Relaxed structures: Pnma GdGaO3(100) on I-42d CuGaS2(110)

2 cells of GdGaO3(100) on 2 of CuGaS2(110), with [010] along [1-10]; the film is strained by −1.0% and −1.0% in the plane and +1.2% along its normal. The learned potential PET-MAD placed the film on the substrate, for up to three pairs of terminations. DFT then relaxed up to 6 Å on each side of the interface, with the rest of the substrate held and the rest of the film rigid, and the same atoms of each slab alone.

The interface (24 Cu, 52 Ga, 28 Gd, 84 O and 48 S atoms), relaxed in r2SCAN+rVV10:
236
Lattice="4.3727 6.0972 0 -8.5019 6.0972 0 0 0 56" pbc="T T F"
S -3.189 2.337 7.388
S -5.254 8.434 7.388
S -7.486 5.406 7.712
S -1.048 5.406 7.712
Cu -1.369 3.237 8.241
Ga -5.573 6.471 8.233
Ga 0.864 6.471 8.233
Cu -3.434 9.334 8.241
Cu -6.149 8.968 9.409
Cu 0.289 8.968 9.409
S 0.088 2.283 9.62
S -4.242 5.25 9.587
S 2.195 5.25 9.587
Ga -2.126 6.092 9.585
Ga 4.312 6.092 9.585
S -1.976 8.38 9.62
Cu -5.294 6.093 11.449
Cu 1.143 6.093 11.449
S -3.174 2.287 11.454
Ga -1.013 3.061 11.464
S -7.455 5.346 11.471
S -1.018 5.346 11.471
S -5.239 8.384 11.454
Ga -3.078 9.158 11.464
Cu 0 0 13.34
S 0.029 2.285 13.342
Ga -4.251 3.049 13.34
Ga 2.186 3.049 13.34
S -4.22 5.337 13.338
S 2.218 5.337 13.338
Cu -2.065 6.097 13.34
S -2.035 8.382 13.342
S -3.187 2.288 15.217
Cu -1.032 3.049 15.216
S -1.003 5.334 15.214
Ga -5.283 6.097 15.216
Ga 1.154 6.097 15.216
S -5.252 8.385 15.217
Cu -3.097 9.146 15.216
S -3.067 11.431 15.214
Ga 0 0 17.091
S 0.031 2.288 17.09
Cu -4.251 3.049 17.091
Cu 2.186 3.049 17.091
S -4.221 5.334 17.093
S 2.216 5.334 17.093
Ga -2.065 6.097 17.091
S -2.033 8.385 17.09
Ga -1.032 3.049 18.967
S -7.438 5.337 18.969
S -1.001 5.337 18.969
Cu -5.283 6.097 18.967
Cu 1.154 6.097 18.967
S -5.254 8.382 18.966
S 1.183 8.382 18.966
Ga -3.097 9.146 18.967
Cu 0 0 20.843
S 0.029 2.285 20.845
Ga -4.251 3.049 20.843
Ga 2.186 3.049 20.843
S -4.22 5.337 20.841
S 2.218 5.337 20.841
Cu -2.065 6.097 20.843
S -2.035 8.382 20.845
S -3.187 2.288 22.721
Cu -1.032 3.049 22.719
S -1.003 5.334 22.717
Ga -5.283 6.097 22.719
Ga 1.154 6.097 22.719
S -5.252 8.385 22.721
Cu -3.097 9.146 22.719
S -3.067 11.431 22.717
S 0.035 2.281 24.585
Cu -4.248 3.073 24.59
S -4.239 5.35 24.616
S 2.217 5.314 24.582
Ga -2.074 6.09 24.597
S -2.016 8.383 24.563
Cu -6.316 9.133 24.598
Ga -4.132 12.186 24.602
Cu 1.144 6.052 26.444
S 1.204 8.337 26.427
Ga -3.093 9.146 26.419
Ga -1.023 3.049 26.453
S -1.018 5.333 26.483
Cu -5.296 6.058 26.546
S -5.244 8.357 26.467
S -3.098 11.439 26.502
S 0.127 2.324 28.33
Cu -2.159 6.085 28.348
S -2.124 8.379 28.308
Ga 0.071 9.028 28.258
Ga -6.148 9.372 28.279
S -4.259 5.22 28.394
S 2.068 5.475 28.41
Cu 4.233 6.131 28.366
O 0.861 8.372 29.873
O -5.371 8.669 29.884
O -1.005 5.534 30.041
O -3.287 11.32 30.039
Gd -1.387 3.323 30.532
Gd -5.692 6.305 30.515
Ga 4.044 6.211 31.145
O -1.682 8.118 31.118
O 1.087 1.514 31.198
Ga 1.922 3.273 31.219
Ga -2.312 6.326 31.152
Gd 0.786 6.324 31.193
Ga -0.209 9.284 31.206
Gd -3.48 9.399 31.242
O -3.14 4.507 31.252
O 2.583 5.02 31.25
O -1.465 1.482 31.966
O 0.279 3.898 32.029
O -5.694 4.537 32.026
O -3.969 6.961 31.961
O -1.425 5.989 32.816
O 0.414 8.474 32.782
O -5.629 9.007 32.798
O -3.829 11.582 32.815
Gd 0.678 1.767 33.456
Gd -3.556 4.842 33.462
O 1.204 6.02 33.57
O -3.032 9.066 33.565
Ga -0.276 4.795 33.792
Ga -4.511 7.834 33.797
Ga 1.902 7.81 33.785
Ga -2.347 10.868 33.801
O -1.769 3.532 33.961
O -6.007 6.589 33.964
Gd 2.993 4.745 34.167
Gd -1.247 7.785 34.187
O -0.968 1.111 34.899
O 0.784 3.556 34.904
O -5.211 4.163 34.907
O -3.461 6.615 34.908
O -0.895 5.702 35.493
O 0.841 8.104 35.488
O -5.146 8.751 35.493
O -3.409 11.152 35.488
Gd -1.306 3.207 36.216
Gd -5.557 6.256 36.216
O 2.478 5.122 36.423
O -1.773 8.171 36.423
Ga 1.83 3.267 36.6
Ga -2.42 6.315 36.6
Ga 4.017 6.315 36.6
Ga -0.234 9.364 36.6
O -3.069 4.46 36.776
O -7.32 7.509 36.776
Gd 0.716 6.376 36.981
Gd -3.535 9.425 36.981
O -1.434 1.481 37.708
O 0.305 3.88 37.705
O -5.685 4.53 37.708
O -3.946 6.929 37.705
O -1.372 6.054 38.286
O 0.364 8.452 38.29
O -5.623 9.103 38.286
O -3.887 11.501 38.29
Gd 0.653 1.804 39.015
Gd -3.598 4.853 39.015
O 1.242 5.986 39.22
O -3.009 9.034 39.22
Ga -0.297 4.792 39.395
Ga -4.548 7.841 39.395
Ga 1.89 7.841 39.394
Ga -2.361 10.89 39.394
O -1.835 3.6 39.572
O -6.086 6.648 39.572
Gd 3.005 4.732 39.778
Gd -1.246 7.78 39.778
O -0.958 1.131 40.502
O 0.782 3.53 40.506
O -5.209 4.179 40.502
O -3.469 6.579 40.506
O -0.895 5.702 41.087
O 0.841 8.104 41.082
O -5.146 8.751 41.087
O -3.409 11.152 41.082
Gd -1.306 3.207 41.81
Gd -5.557 6.256 41.81
O 2.478 5.122 42.017
O -1.773 8.171 42.017
Ga 1.83 3.267 42.194
Ga -2.42 6.315 42.194
Ga 4.017 6.315 42.193
Ga -0.234 9.364 42.193
O -3.069 4.46 42.37
O -7.32 7.509 42.37
Gd 0.716 6.376 42.574
Gd -3.535 9.425 42.574
O -1.434 1.481 43.302
O 0.305 3.88 43.298
O -5.685 4.53 43.302
O -3.946 6.929 43.298
O -1.346 6.048 43.858
O 0.358 8.431 43.86
O -5.597 9.096 43.858
O -3.893 11.479 43.86
Gd 0.656 1.799 44.559
Gd -3.595 4.848 44.559
O 1.224 6.01 44.856
O -3.027 9.059 44.856
Ga -0.326 4.788 44.993
Ga -4.577 7.837 44.993
Ga 1.884 7.873 44.993
Ga -2.367 10.921 44.993
O -1.853 3.602 45.205
O -6.104 6.65 45.205
Gd 3.032 4.712 45.375
Gd -1.219 7.761 45.375
O -0.945 1.113 45.973
O 0.791 3.534 45.976
O -5.196 4.162 45.973
O -3.46 6.583 45.976
O -0.934 5.729 46.676
O 0.797 8.144 46.675
O -5.184 8.777 46.676
O -3.454 11.193 46.675
Gd -1.358 3.249 47.511
Gd -5.609 6.297 47.511
Ga -0.388 0.397 47.656
Ga 1.653 3.242 47.657
Ga -4.639 3.445 47.656
O 2.668 4.975 47.689
Ga -2.598 6.291 47.657
O -1.583 8.024 47.689
O -3.077 4.479 48.031
Gd 0.893 6.25 48.03
O -7.328 7.528 48.031
Gd -3.358 9.298 48.03
O -1.686 1.357 48.63
O 0.328 4.163 48.632
O -5.937 4.406 48.63
O -3.923 7.212 48.632

The strained slab of Pnma GdGaO3(100) alone (28 Ga, 28 Gd and 84 O atoms), relaxed in r2SCAN+rVV10:
140
Lattice="4.3727 6.0972 0 -8.5019 6.0972 0 0 0 32" pbc="T T F"
O -0.937 5.41 6.719
O 1.082 8.224 6.719
O -5.188 8.458 6.719
O -3.169 11.273 6.719
Gd -1.463 3.301 7.303
Gd -5.713 6.35 7.302
O 2.509 5.069 7.361
O -1.742 8.118 7.361
O 0.962 1.563 7.629
O -3.29 4.612 7.629
Ga 1.998 3.269 7.704
Ga 4.051 6.131 7.704
Ga -2.253 6.317 7.704
Ga -0.2 9.18 7.704
Gd 0.761 6.323 7.87
Gd -3.49 9.372 7.871
O -1.393 1.396 8.698
O 0.363 3.847 8.698
O -5.645 4.445 8.698
O -3.888 6.896 8.698
O -1.39 5.994 9.384
O 0.383 8.466 9.383
O -5.641 9.043 9.384
O -3.868 11.514 9.383
Gd 0.638 1.797 10
Gd -3.614 4.845 10
O 1.234 5.983 10.196
O -3.017 9.032 10.196
Ga -0.263 4.774 10.397
Ga -4.514 7.823 10.397
Ga 1.901 7.788 10.397
Ga -2.35 10.837 10.397
O -1.784 3.533 10.498
O -6.035 6.581 10.498
Gd 3.005 4.716 10.817
Gd -1.246 7.764 10.817
O -0.958 1.115 11.525
O 0.77 3.53 11.527
O -5.209 4.163 11.525
O -3.481 6.579 11.527
O -0.896 5.684 12.098
O 0.841 8.085 12.093
O -5.147 8.732 12.098
O -3.41 11.134 12.093
Gd -1.306 3.189 12.821
Gd -5.557 6.238 12.821
O 2.477 5.104 13.028
O -1.774 8.153 13.028
Ga 1.83 3.248 13.205
Ga -2.421 6.297 13.205
Ga 4.016 6.297 13.204
Ga -0.235 9.345 13.204
O -3.07 4.442 13.381
O -7.321 7.491 13.381
Gd 0.716 6.358 13.585
Gd -3.535 9.406 13.585
O -1.435 1.463 14.313
O 0.304 3.862 14.31
O -5.686 4.512 14.313
O -3.946 6.911 14.31
O -1.372 6.036 14.89
O 0.364 8.434 14.895
O -5.623 9.084 14.89
O -3.887 11.483 14.895
Gd 0.653 1.786 15.62
Gd -3.598 4.834 15.62
O 1.242 5.967 15.824
O -3.009 9.016 15.824
Ga -0.297 4.774 15.999
Ga -4.548 7.822 15.999
Ga 1.89 7.823 15.999
Ga -2.361 10.872 15.999
O -1.836 3.581 16.177
O -6.087 6.63 16.177
Gd 3.004 4.714 16.383
Gd -1.247 7.762 16.383
O -0.958 1.113 17.107
O 0.781 3.512 17.11
O -5.209 4.161 17.107
O -3.47 6.561 17.11
O -0.896 5.684 17.692
O 0.841 8.085 17.686
O -5.147 8.732 17.692
O -3.41 11.134 17.686
Gd -1.306 3.189 18.414
Gd -5.557 6.238 18.414
O 2.477 5.104 18.621
O -1.774 8.153 18.621
Ga 1.83 3.248 18.798
Ga -2.421 6.297 18.798
Ga 4.016 6.297 18.798
Ga -0.235 9.345 18.798
O -3.07 4.442 18.974
O -7.321 7.491 18.974
Gd 0.716 6.358 19.179
Gd -3.535 9.406 19.179
O -1.435 1.463 19.906
O 0.304 3.862 19.903
O -5.686 4.512 19.906
O -3.946 6.911 19.903
O -1.347 6.029 20.462
O 0.358 8.412 20.465
O -5.598 9.078 20.462
O -3.893 11.461 20.465
Gd 0.655 1.781 21.164
Gd -3.596 4.829 21.164
O 1.223 5.992 21.461
O -3.028 9.041 21.461
Ga -0.327 4.77 21.597
Ga -4.578 7.818 21.597
Ga 1.883 7.854 21.597
Ga -2.368 10.903 21.597
O -1.853 3.583 21.81
O -6.104 6.632 21.81
Gd 3.031 4.694 21.98
Gd -1.22 7.742 21.98
O -0.945 1.095 22.578
O 0.791 3.516 22.581
O -5.196 4.144 22.578
O -3.46 6.565 22.581
O -0.934 5.711 23.281
O 0.796 8.126 23.28
O -5.185 8.759 23.281
O -3.455 11.175 23.28
Gd -1.359 3.231 24.115
Gd -5.61 6.279 24.115
Ga -0.389 0.378 24.26
Ga 1.652 3.224 24.262
Ga -4.64 3.427 24.26
O 2.667 4.957 24.294
Ga -2.599 6.272 24.262
O -1.584 8.005 24.294
O -3.078 4.461 24.636
Gd 0.892 6.231 24.635
O -7.329 7.51 24.636
Gd -3.359 9.28 24.635
O -1.687 1.339 25.235
O 0.327 4.145 25.237
O -5.937 4.387 25.235
O -3.924 7.193 25.237
